Computed properties of ZnCd2Al2Se6 (P1)

ZnCd2Al2Se6 was derived from Zn3Al2Se6 (R3; itself a constructed crystal) by replacing 66.7% of the Zn by Cd in an ordered pattern.

How was it computed?
We optimised the atoms and lattice with plane-wave r2SCAN in our DFT code. We then ran the hybrid HSE06 (our DFT code) on the result. For comparison we relaxed it with PBEsol (our DFT code).

Computing times, on virtual CPUs of a shared AMD EPYC server
Method | k-points | One run
r2SCAN (our DFT code) | 4×4×4 | 3.2 min on 1 CPU
PBEsol (our DFT code) | 4×4×4 | 2.1 min on 1 CPU
v2-sregTM (VASP) | 4×4×4 | not given
HSE06 (our DFT code) | 3×3×3 | 89 s on 2 CPUs
One run is the wall time to compute the 11-atom cell from scratch, at fixed geometry with those k-points, plus any analysis of its bands, orbitals and charges, which differs between methods.

What does the calculation predict?
Band gap (eV): r2SCAN gives 2.07, HSE06 gives 2.50, PBEsol gives 1.48
Formation energy (eV/atom): r2SCAN gives −0.875, PBEsol gives −0.682
Volume per atom (Å³): r2SCAN gives 26.46, PBEsol gives 25.73
Mean static permittivity: r2SCAN gives 8.9, PBEsol gives 9.8
Bulk modulus (GPa): PBEsol gives 38
Harmonic-mean electron mass (m_e): r2SCAN gives 0.178, PBEsol gives 0.145

In r2SCAN the valence edge is mainly Se p.

What is known of its stability?
At 0 K, r2SCAN finds no imaginary vibration at the zone centre.

Where are the atoms?
Triclinic, P1 (No. 1), with a = 7.132 Å, b = 7.145 Å, c = 7.736 Å, α = 62.7°, β = 89.6°, γ = 60.1°
Al (0.830, 0.344, 0.498), (0.503, 0.008, 0.491)
Cd (0.305, 0.695, 0.993), (0.999, 0.299, 0.014)
Zn (0.698, 0.988, 0.000)
Se (0.705, 0.595, 0.134), (0.395, 0.233, 0.123), (0.041, 0.872, 0.181), (0.197, 0.966, 0.593), (0.568, 0.228, 0.622), (0.846, 0.598, 0.613)

Al has 4 Se at 2.40 to 2.43 Å; Zn has 4 Se at 2.37 to 2.53 Å; Cd has 4 Se at 2.56 to 2.69 Å.